Relaxed structures from a DFT study of an O vacancy near the interface of amorphous HfO2 on amorphous InGaZn4O7

They can include metastable forms and reference structures, such as a clean host or a free molecule. Learned potentials proposed many of the starting structures, and made any amorphous part.

A periodic cell (Ga11Hf40In11O156Zn44), relaxed in HSE06:
262
Lattice="11 0 0 0 11 0 0 0 26.5684" pbc="T T T"
O 4.374 8.648 0.048
O 2.941 6.479 0.598
O 10.937 7.136 0.557
In 1.396 2.576 0.833
O 6.734 8.971 0.89
O 9.671 9.499 0.908
Zn 0.061 10.842 1.015
Zn 7.307 7.116 1.108
O 1.851 10.035 1.164
O 6.132 5.559 1.306
Zn 2.813 8.404 1.301
O 5.169 0.01 1.447
Zn 5.887 1.823 1.397
O 1.274 4.529 1.445
In 7.935 10.502 1.588
Zn 4.369 6.017 1.925
Zn 3.293 0.121 1.978
O 10.804 1.599 1.999
Zn 10.133 7.912 2.198
O 7.748 1.427 2.325
O 2.56 1.873 2.424
Zn 5.471 9.197 2.469
O 5.331 3.243 2.561
O 8.86 4.109 2.664
Zn 6.871 4.359 2.676
Ga 9.248 2.348 2.778
O 8.393 7.235 2.785
O 4.143 7.851 2.751
Zn 1.421 5.202 3.202
O 7.015 9.934 3.548
O 3.404 5.469 3.592
O 0.071 6.524 3.646
Zn 0.932 1.839 3.706
In 3.662 3.229 3.696
O 3.972 10.566 3.812
O 10.248 9.18 3.923
In 8.984 5.68 4.117
Zn 5.753 0.301 4.292
O 1.659 3.541 4.374
Zn 8.171 8.65 4.435
O 9.938 1.844 4.492
Ga 3.614 7.147 4.457
O 7.035 4.831 4.579
O 2.164 8.384 4.648
Ga 0.371 7.946 4.782
Zn 10.085 10.923 4.779
O 4.876 2.087 5.018
Ga 2.751 10.108 5.048
O 1.296 0.358 5.112
Zn 6.284 3.33 5.471
O 5.004 7.465 5.572
O 8.166 7.135 5.652
O 9.972 4.924 5.843
Zn 0.963 4.612 5.894
Zn 6.41 6.155 5.971
Zn 9.518 3.031 6.097
O 8.905 10.333 6.18
O 6.09 10.945 6.23
O 2.269 5.934 6.358
O 10.951 7.826 6.537
Zn 5.442 9.092 6.544
O 7.766 2.348 6.637
Zn 4.588 1.195 6.726
Ga 1.153 1.336 6.707
O 3.577 9.962 6.686
O 5.424 4.606 6.859
Ga 7.701 0.472 6.973
O 0.403 2.974 6.953
In 9.355 6.502 7.32
Zn 10.21 9.465 7.431
Zn 3.739 5.277 7.471
O 2.772 1.26 7.589
O 0.022 0.279 7.71
Zn 1.626 7.177 7.71
Zn 6.653 3.567 8.075
O 7.768 5.325 8.149
O 6.378 8.499 8.108
O 5.301 2.066 8.362
Ga 2.791 10.395 8.357
O 1.634 8.925 8.51
Zn 0.723 3.927 8.719
O 10.976 5.75 8.659
O 7.648 0.166 8.829
O 9.433 8.219 8.751
O 2.665 4.178 8.938
O 3.57 6.744 8.891
Zn 3.501 2.468 9.084
Zn 4.783 8.194 9.161
Zn 5.761 0.492 9.424
Ga 0.197 0.882 9.442
O 4.291 10.165 9.521
In 7.764 9.109 9.585
O 1.871 0.195 9.863
O 10.895 2.588 9.864
In 6.934 5.898 9.905
In 8.036 2.171 10.204
In 0.724 9.264 10.329
O 5.44 4.566 10.42
Ga 10.46 6.212 10.353
O 10.209 10.648 10.38
In 3.472 5.411 10.52
O 6.124 7.68 10.582
O 8.684 6.447 10.913
O 3.664 2.028 10.982
O 0.661 7.376 11.079
O 6.322 1.186 11.19
Zn 5.402 2.907 11.53
In 3.515 10.945 11.479
O 7.929 9.569 11.649
O 10.66 4.798 11.664
Zn 10.696 2.823 11.78
O 3.797 6.865 12.069
O 1.844 9.785 12.124
Zn 9.395 10.797 12.105
O 9.033 1.759 12.211
O 2.422 4.584 12.186
Zn 2.224 7.904 12.314
Ga 5.301 7.883 12.256
Zn 2.576 2.605 12.447
O 4.928 9.657 12.409
Zn 8.994 5.392 12.479
Zn 6.494 10.838 12.717
O 0.856 1.869 13.023
Zn 8.11 8.15 12.982
Zn 0.844 5.402 13.119
O 5.179 3.846 13.298
O 6.464 7.04 13.421
O 3.867 0.836 13.463
O 8.2 4.189 13.685
O 10.126 9.954 13.743
Zn 1.025 10.858 13.749
Zn 3.571 4.939 13.764
O 1.4 7.125 13.842
Ga 8.292 2.338 13.854
O 9.358 6.815 13.89
O 6.638 1.554 13.973
Zn 6.448 5.101 13.967
Zn 10.784 8.138 14.344
O 7.201 9.536 14.281
O 2.892 3.056 14.448
O 10.889 4.398 14.642
Zn 4.061 10.23 14.637
Hf 4.832 2.166 14.743
O 4.458 8.3 14.915
Hf 1.023 2.706 15.024
O 2.126 9.691 14.978
O 9.355 1.621 15.197
Hf 8.739 10.352 15.373
Hf 9.232 5.34 15.463
O 3.093 5.725 15.465
Hf 2.553 7.691 15.544
O 0.996 0.862 15.6
O 7.202 5.923 15.64
Hf 6.412 7.861 15.596
O 4.758 0.661 16.11
O 5.047 3.745 16.102
O 8.451 8.381 16.145
O 0.595 7.819 16.185
O 8.205 3.837 16.316
O 10.308 9.978 16.513
O 7.566 0.455 16.573
O 1.728 3.351 16.825
Hf 1.324 10.322 16.924
O 5.334 6.59 17.058
O 5.899 9.098 17.114
Hf 3.337 4.598 17.164
O 9.762 6.066 17.244
Hf 8.717 2.093 17.251
O 2.827 8.792 17.302
Hf 6.54 4.729 17.416
Hf 10.065 8.091 17.478
Hf 5.855 0.071 17.727
O 1.945 0.759 18.107
O 10.203 3.512 18.102
O 10.139 1.022 18.275
O 7.214 2.868 18.349
O 2.936 6.232 18.297
Hf 4.436 7.945 18.255
O 4.848 4.282 18.542
Hf 0.872 2.333 18.552
O 0.262 9.465 18.659
O 7.609 5.817 18.791
O 8.72 8.701 18.93
O 7.489 0.31 19.042
O 4.696 9.905 19.002
O 2.306 3.811 19.208
Hf 9.479 5.091 19.233
O 5.076 1.498 19.252
O 0.35 6.951 19.392
Hf 9.354 10.623 19.609
O 5.622 7.446 19.855
Hf 4.161 3.226 20.121
Hf 1.839 5.703 20.085
Hf 7.181 1.995 20.35
Hf 7.645 7.707 20.302
O 8.611 3.649 20.413
Hf 1.049 8.771 20.37
O 0.61 2.002 20.541
O 2.781 7.588 20.596
O 2.382 10.313 20.622
Hf 4.335 10.984 20.6
O 10.925 4.695 20.717
O 8.976 1.152 20.852
O 8.987 6.429 20.918
O 5.873 3.431 21.12
O 10.868 10.348 21.079
O 3.312 1.671 21.227
O 3.537 4.986 21.199
O 8.347 9.535 21.303
O 6.149 0.53 21.451
Hf 10.001 2.751 21.591
Hf 4.684 7.41 21.691
Hf 1.559 0.717 21.888
O 4.721 9.459 21.916
O 10.951 8.003 22.079
O 6.716 7.988 22.157
O 1.392 5.961 22.303
Hf 10.211 5.919 22.465
O 7.823 2.546 22.667
O 5.717 5.905 22.651
Hf 6.621 10.043 22.713
O 1.699 3.234 22.939
Hf 9.907 9.879 22.892
O 10.804 1.173 22.951
Hf 6.521 4.091 22.974
Hf 2.91 4.661 23.131
O 1.559 9.751 23.084
O 10.287 3.974 23.197
O 8.262 5.511 23.413
O 3.55 7.353 23.365
Hf 1.521 7.726 23.481
O 4.596 3.501 23.621
O 8.289 10.905 23.564
O 2.306 0.996 23.839
O 8.84 8.283 23.796
Hf 7.114 7.092 24.101
O 5.728 0.611 24.236
Hf 0.52 2.472 24.495
O 10.938 6.733 24.484
O 6.088 8.909 24.48
Hf 7.738 1.523 24.647
O 2.432 5.705 24.811
O 10.736 9.715 24.813
Hf 4.03 1.907 24.851
Zn 9.127 4.158 24.891
O 7.17 3.604 24.957
O 9.52 2.133 25.098
Hf 1.819 10.437 25.115
O 5.595 6.134 25.243
O 2.095 8.391 25.309
Hf 3.904 7.165 25.435
O 2.385 2.946 25.586
O 10.979 4.121 25.737
Hf 9.829 8.114 25.669
O 3.672 0.063 25.754
O 8.177 7.002 25.915
O 0.769 0.95 26.048
Hf 5.572 10.21 26.026
Zn 5.894 4.421 26.25
O 7.305 0.394 26.305
O 5.105 2.626 26.349
Hf 1.074 5.679 26.368

A periodic cell (Ga22Hf80In22O313Zn88, charge +2), relaxed in HSE06:
525
Lattice="11 11 0 -11 11 0 0 0 26.5684" pbc="T T T"
O -6.588 8.626 0.128
O 4.4 8.626 0.115
O -0.05 7.11 0.537
O -0.034 18.116 0.533
O 2.956 6.493 0.636
O 2.973 17.492 0.643
In 1.447 2.528 0.843
O -4.214 8.988 0.937
O 6.797 8.981 0.875
O -1.265 9.492 0.882
In 1.491 13.515 0.852
O -1.266 20.504 0.853
Zn 0.178 10.792 1.039
Zn -3.679 7.114 1.091
Zn -3.648 18.113 1.089
Zn 0.187 21.781 1.051
O -4.826 5.545 1.303
O -4.839 16.559 1.273
Zn -8.123 8.387 1.403
Zn 2.862 8.387 1.391
Zn -5.087 12.825 1.441
Zn 5.904 12.795 1.411
O 1.312 4.491 1.469
O -9.12 9.973 1.539
O 1.862 9.968 1.535
In -2.987 10.528 1.549
In 8.008 10.517 1.543
O -5.825 11.012 1.494
O 5.158 10.983 1.501
O 1.337 15.481 1.474
Zn 4.419 6.033 1.937
Zn 4.425 17.025 1.949
O -0.133 1.585 2.012
O -0.116 12.596 1.976
Zn -0.824 7.91 2.171
Zn -7.659 11.093 2.164
Zn 3.329 11.065 2.188
O -3.165 12.452 2.243
Zn -0.79 18.932 2.171
O 7.82 12.436 2.269
Zn -5.452 9.234 2.514
Zn 5.57 9.173 2.456
O -8.38 12.884 2.462
O 2.631 12.866 2.488
O -5.569 14.247 2.645
O 5.395 14.237 2.576
Zn -4.058 15.42 2.643
O -2.105 4.118 2.687
Zn -4.084 4.372 2.691
Ga -1.673 13.369 2.714
O -2.094 15.128 2.693
O -2.546 18.273 2.745
Ga -1.697 2.358 2.751
O -2.571 7.227 2.771
O -6.713 7.838 2.83
O 4.269 7.837 2.824
Zn 1.468 5.214 3.211
Zn 1.503 16.198 3.22
O 7.069 9.97 3.548
O 3.451 5.469 3.611
O -3.92 10.001 3.61
O 3.486 16.471 3.643
O 0.15 17.539 3.628
Zn 0.985 1.862 3.713
O 0.098 6.535 3.652
Zn 0.998 12.839 3.723
In -7.3 14.245 3.7
In 3.742 14.227 3.729
O -0.687 20.178 3.899
O -0.78 9.181 3.966
O -6.945 10.555 3.996
O 3.995 10.563 4.034
In -1.953 5.688 4.12
In -1.96 16.747 4.096
Zn -2.827 8.587 4.322
O 1.706 3.562 4.417
Zn 8.239 8.693 4.407
Zn 5.793 11.22 4.385
O -0.991 12.855 4.43
O 1.749 14.543 4.429
O -1.037 1.873 4.488
Ga 3.715 7.126 4.51
Zn -5.184 11.26 4.466
O -3.968 16.027 4.533
Ga 3.746 18.143 4.521
O -3.911 4.881 4.622
O 2.201 8.322 4.614
Zn 10.154 10.938 4.691
O 2.257 19.345 4.664
Ga 0.394 7.966 4.78
Zn -0.899 10.938 4.762
Ga 0.452 18.959 4.763
O -6.062 13.084 5.023
O 5.021 13.076 5.028
O -9.695 11.305 5.079
O 1.289 11.29 5.125
Ga 2.738 10.018 5.185
Ga -8.208 10.057 5.172
Zn -4.754 14.479 5.272
Zn 6.36 14.368 5.479
O -2.68 18.221 5.647
O -2.725 7.197 5.665
O -5.89 7.441 5.704
O 5.06 7.426 5.705
O -0.912 15.978 5.791
Zn 1.036 4.668 5.936
O -0.969 4.961 5.858
Zn -1.391 14.101 5.935
Zn 1.066 15.654 5.929
Zn -1.449 3.059 6.07
Zn -4.471 6.138 6.094
O 8.907 10.411 6.076
Zn -4.45 17.184 6.105
O -1.986 10.651 6.345
O -3.261 13.587 6.315
O 2.319 6.018 6.428
O 6.027 10.864 6.382
O 2.327 17.012 6.445
O -4.888 10.968 6.504
Ga 1.145 1.323 6.639
O 0.067 7.951 6.582
O 0.09 18.928 6.555
Zn -6.41 12.342 6.749
Ga 1.228 12.304 6.689
O 7.772 13.416 6.74
Zn -5.561 9.043 6.78
Zn 5.396 9.005 6.767
Zn 4.682 12.319 6.762
O 0.418 2.966 6.906
O 3.284 9.482 6.898
O -7.523 9.672 6.861
Ga 7.711 11.498 6.934
Ga -3.253 11.8 6.927
O 0.442 13.924 6.903
O -5.641 15.534 6.88
O 5.381 15.49 6.916
In -1.542 6.569 7.31
In -1.485 17.544 7.277
Zn -0.82 20.547 7.327
Zn -0.762 9.575 7.428
O -8.215 12.177 7.426
Zn 1.99 7.628 7.518
O 2.896 12.128 7.457
Zn 3.724 16.241 7.532
Zn 3.711 5.252 7.571
O 0.086 0.27 7.709
Zn 1.916 18.517 7.651
O 0.354 11.167 7.844
O -3.293 16.507 7.88
O -3.37 5.519 7.998
In -4.288 14.492 8.173
O -4.607 8.365 8.403
O 6.403 8.359 8.352
Ga -8.28 10.473 8.444
In 6.63 14.602 8.406
Ga 2.675 10.402 8.489
O 5.285 12.979 8.517
O -5.912 13.089 8.475
O -0.178 16.542 8.64
Zn 0.546 3.834 8.69
O -0.385 5.537 8.742
O 7.758 11.222 8.738
O -3.277 12.528 8.659
Zn 0.697 14.808 8.681
O -1.529 19.366 8.744
O -1.559 8.376 8.78
O 1.544 20.075 8.784
O 1.56 8.954 8.92
O 3.593 17.88 8.908
O 2.49 4.176 9.021
O 3.561 6.761 8.963
O 2.645 15.096 8.967
Zn 3.39 13.314 9.248
Zn -7.742 13.395 9.251
Ga 0.256 0.89 9.438
Zn 4.734 8.226 9.432
Zn -5.229 11.609 9.445
Zn -6.322 8.386 9.5
Zn 5.781 11.408 9.512
In -4.319 6.369 9.621
O 4.235 10.142 9.588
O -6.767 10.279 9.61
Ga 0.349 11.868 9.555
In -4.021 17.224 9.671
O -0.35 2.54 9.821
In 7.769 9.263 9.77
O -8.947 11.752 9.841
O -0.253 13.543 9.844
In -3.216 9.081 9.929
O 2.135 11.698 9.908
O -4.66 15.282 10.101
O 5.352 15.827 10.068
Zn -2.423 12.26 10.321
In 0.011 19.912 10.254
In 0.068 8.886 10.374
O -0.89 10.825 10.405
O 10.183 10.812 10.399
Zn 8.227 12.294 10.438
O 7.377 14.079 10.398
Ga -0.515 16.885 10.381
In 2.559 5.758 10.489
Ga -0.784 5.884 10.471
In 3.34 16.512 10.481
O -3.955 10.9 10.698
O 6.1 7.703 10.821
O -2.292 17.179 10.788
O -2.613 6.083 10.908
O -4.863 7.933 10.908
O 0.732 18.117 10.935
O 0.712 6.928 10.965
O 6.881 10.893 11.047
O 4.104 13.03 11.098
O -6.981 13.121 11.095
Zn 5.589 14.283 11.372
O -1.825 8.657 11.498
In 3.431 10.901 11.525
In -7.679 10.987 11.519
Zn -5.62 14.446 11.469
O -2.072 19.871 11.51
Zn -2.605 4.208 11.647
O -0.634 4.531 11.727
Zn -0.269 2.602 11.772
Zn -0.304 13.695 11.805
O -0.369 15.64 11.778
O -9.364 9.787 11.949
O 1.625 9.775 11.915
O 3.643 6.824 12.125
O 2.438 15.572 12.126
O 3.785 17.93 12.091
O 2.128 4.587 12.168
Zn 9.491 10.612 12.238
O -1.987 12.672 12.172
Zn 2.122 18.947 12.165
Zn -1.697 10.484 12.333
O 9.054 12.556 12.293
Zn 2.655 2.677 12.413
Zn 2.151 8.049 12.411
Zn 2.743 13.604 12.394
Zn -2.124 16.267 12.435
Ga 5.18 7.793 12.458
Zn -2.651 7.319 12.634
Ga -5.783 7.972 12.627
O 4.741 9.572 12.565
O -6.191 9.78 12.554
Zn -4.661 10.987 12.611
Zn 6.353 10.727 12.9
O 0.966 1.799 12.984
O 0.995 12.858 12.968
Zn -2.865 18.963 12.984
Zn 0.838 16.361 13.13
Zn 0.445 5.428 13.166
O 5.218 14.959 13.197
O -5.965 15.103 13.225
O 6.445 6.998 13.536
O -4.399 7.099 13.536
O 3.744 11.798 13.484
O -7.344 11.897 13.46
O -4.577 12.76 13.544
O -2.814 4.046 13.58
Zn 3.386 5.184 13.608
O -3.278 10.114 13.571
Zn -9.928 10.804 13.708
Zn 1.095 10.88 13.704
Ga -2.799 13.274 13.745
O -2.858 15.129 13.723
Zn 3.608 16.029 13.673
O 6.541 12.526 13.796
O 1.408 18.113 13.762
O -1.396 6.584 13.948
O 1.384 7.093 13.854
O -0.637 9.953 13.877
Ga 8.262 13.21 13.885
O -1.612 17.649 13.909
O -0.77 20.889 13.873
Zn -4.465 5.061 13.99
O 7.325 9.499 14.118
Zn -4.6 16.044 14.131
Zn -0.244 19.033 14.324
O 2.914 3.166 14.412
Zn -0.241 8.123 14.368
O 2.965 14.11 14.396
Zn -6.936 10.258 14.592
O -0.11 4.207 14.7
O -6.458 8.204 14.719
Zn 4.05 10.194 14.697
Hf -6.254 13.239 14.656
Hf 4.811 13.159 14.699
O -0.063 15.317 14.666
O 4.456 8.226 14.928
O -8.805 9.657 14.923
Hf 1.102 2.633 14.991
O 2.148 9.675 14.955
Hf 1.114 13.683 14.982
O -1.77 12.565 15.111
O 9.316 12.462 15.197
Hf -2.25 10.42 15.252
Hf -1.737 5.179 15.419
Hf 8.773 10.277 15.384
O 3.13 16.724 15.422
O 3.074 5.729 15.463
Hf -1.736 16.224 15.478
Hf 2.545 18.676 15.47
Hf 2.53 7.677 15.575
O -10.002 11.795 15.587
O 0.955 11.863 15.602
O -3.771 5.797 15.681
Hf -4.648 7.671 15.693
Hf 6.409 7.772 15.663
O -3.752 16.871 15.72
O -2.7 8.441 15.942
O -6.237 11.677 15.987
O -5.896 14.749 16.031
O 5.077 14.703 16.049
O 4.766 11.657 16.063
O -2.562 19.332 16.143
O -2.826 3.662 16.242
O 0.584 7.926 16.229
O 0.617 18.792 16.151
O -2.803 14.755 16.333
O -3.539 11.445 16.453
O 7.518 11.389 16.522
O -0.799 10.011 16.551
O -0.701 20.935 16.585
O 1.795 3.274 16.807
O 1.8 14.302 16.8
Hf -9.666 10.28 16.91
Hf 1.25 10.274 16.89
O -5.191 9.073 17.028
Hf 3.354 4.579 17.116
O -1.254 6.071 17.149
O -5.686 6.538 17.074
O 5.344 6.568 17.078
O 5.872 9.085 17.092
Hf 3.369 15.575 17.119
O -8.142 8.745 17.229
O -1.207 17.019 17.234
O 2.818 8.787 17.317
Hf -2.339 13.006 17.254
Hf 8.703 12.98 17.254
Hf -4.421 4.591 17.422
Hf -1.077 8.11 17.367
Hf -4.429 15.689 17.448
Hf -0.906 19.033 17.493
Hf -5.182 11.046 17.657
Hf 5.846 11.051 17.712
O -0.782 3.495 18.054
O -9.046 11.715 18.084
O 1.899 11.687 18.088
O -0.785 14.481 18.08
O -0.832 0.993 18.281
O 2.936 6.196 18.261
Hf -6.623 7.888 18.301
Hf 4.408 7.917 18.28
O -0.866 12.008 18.264
O 7.215 13.806 18.346
O 2.938 17.186 18.267
O -3.785 13.857 18.369
Hf 0.886 2.305 18.524
Hf 0.875 13.299 18.519
O -6.154 15.232 18.501
O 4.849 15.21 18.504
O 0.166 9.392 18.648
O -3.358 5.714 18.733
O 0.31 20.408 18.66
O -3.362 16.788 18.798
O -2.376 8.666 18.851
O -3.48 11.331 18.92
O -2.256 19.659 18.926
O -6.295 9.858 18.977
O 4.726 9.868 19.007
O 7.532 11.308 18.985
O 2.307 3.78 19.203
Hf -1.481 5.07 19.201
O -5.927 12.457 19.202
O 5.082 12.458 19.241
O 2.305 14.777 19.205
Hf -1.492 16.048 19.227
O 0.359 6.873 19.421
O 0.361 17.912 19.38
Hf -1.639 10.574 19.561
Hf 9.376 10.583 19.597
O -5.34 7.415 19.851
O 5.644 7.416 19.851
Hf 1.863 5.663 20.075
Hf -6.835 14.203 20.103
Hf 4.161 14.196 20.115
Hf 1.858 16.658 20.068
Hf -3.343 7.706 20.329
Hf 7.662 7.675 20.307
Hf 1.048 8.721 20.329
Hf -3.807 12.959 20.329
O -2.362 3.607 20.378
Hf 7.197 12.96 20.355
O -2.374 14.611 20.406
Hf 1.079 19.735 20.373
O 0.624 1.981 20.523
O 2.825 7.566 20.52
O 2.384 10.274 20.545
O 0.614 12.98 20.519
O 2.861 18.583 20.473
O -8.61 10.297 20.551
Hf 4.338 10.948 20.588
Hf -6.66 10.957 20.558
O -0.07 4.648 20.729
O -0.054 15.664 20.718
O -2.021 12.096 20.826
O -2.011 6.397 20.898
O 8.99 12.104 20.855
O -1.996 17.396 20.923
O -0.117 10.319 21.045
O -5.117 14.385 21.108
O 5.882 14.398 21.109
O -0.111 21.322 21.062
O 3.571 4.967 21.18
O -2.617 9.487 21.249
O -7.678 12.646 21.19
O 3.307 12.638 21.196
O 3.564 15.98 21.169
O 8.361 9.502 21.287
O -4.835 11.482 21.405
O 6.164 11.486 21.432
Hf -0.989 2.722 21.578
Hf -0.999 13.701 21.584
Hf -6.304 7.405 21.681
Hf 4.695 7.388 21.68
Hf -9.425 11.685 21.839
Hf 1.559 11.665 21.823
O 4.705 9.436 21.927
O -6.309 9.452 21.918
O -0.044 7.989 22.063
O -0.047 18.996 22.082
O -4.296 8.012 22.178
O 6.714 7.978 22.163
O 1.414 5.963 22.285
O 1.424 16.992 22.27
Hf -0.765 5.882 22.435
Hf -0.758 16.88 22.448
O -5.262 5.892 22.631
O 5.737 5.873 22.633
O 7.838 13.523 22.648
Hf 6.594 10.027 22.74
O -3.152 13.509 22.653
Hf -1.123 9.85 22.836
Hf -4.448 10.058 22.764
Hf -1.125 20.855 22.848
O -0.152 1.152 22.944
O -0.161 12.154 22.935
O 1.744 3.294 22.99
O -9.322 9.721 23.001
O 1.649 9.726 23.004
O 1.757 14.326 23.007
Hf -4.451 15.062 22.955
Hf 6.547 15.077 22.957
Hf 2.976 4.706 23.14
Hf 2.99 15.734 23.14
O -0.701 3.943 23.193
O -0.695 14.936 23.185
O 3.543 7.264 23.343
O 3.541 18.266 23.34
O -2.725 5.499 23.403
O -2.722 16.486 23.411
Hf 1.517 7.715 23.472
O -2.722 10.881 23.533
Hf 1.508 18.72 23.498
O 8.284 10.887 23.559
O -6.371 14.489 23.635
O 4.63 14.502 23.627
O -2.173 8.275 23.785
O -8.643 12.013 23.778
O 2.34 12.017 23.766
O -2.185 19.287 23.801
Hf -3.885 7.075 24.095
Hf -3.885 18.063 24.093
O -5.268 11.577 24.216
O 5.733 11.584 24.22
Hf 0.554 2.469 24.483
O -0.048 6.712 24.467
O -4.971 8.875 24.514
O 6.042 8.875 24.5
Hf 0.567 13.476 24.483
O -0.057 17.707 24.468
Hf -3.223 12.507 24.64
Hf 7.756 12.513 24.643
O -0.208 9.65 24.715
O -0.181 20.624 24.707
Hf 4.057 12.896 24.837
Zn -1.849 4.136 24.885
O 2.457 5.688 24.858
Hf -6.944 12.901 24.861
O -3.808 14.573 24.942
O 7.195 14.589 24.943
Zn -1.845 15.143 24.884
O 2.452 16.708 24.86
Hf -9.144 10.444 24.985
Hf 1.847 10.444 24.981
O -1.455 2.101 25.086
O -1.444 13.104 25.087
O -5.405 6.115 25.24
O 5.589 6.118 25.231
O 2.153 8.422 25.278
O 2.175 19.432 25.29
Hf -7.079 7.183 25.459
Hf 3.911 7.177 25.452
O 2.407 2.901 25.61
Hf -1.148 8.094 25.635
O 2.414 13.902 25.61
Hf -1.155 19.089 25.643
O 0 4.094 25.745
O -7.327 11.035 25.746
O 3.667 11.032 25.728
O 0.003 15.102 25.738
O -2.813 7.005 25.905
O -2.799 17.965 25.897
O 0.822 0.874 26.04
Hf 5.562 10.193 26.047
O 0.828 11.876 26.032
Hf -5.434 10.194 26.069
Zn -5.088 15.406 26.223
Zn 5.913 15.401 26.244
O -3.688 11.363 26.278
O 7.286 11.395 26.299
O 5.133 13.596 26.348
Hf 1.097 5.641 26.397
O -5.869 13.604 26.375
Hf 1.105 16.634 26.41
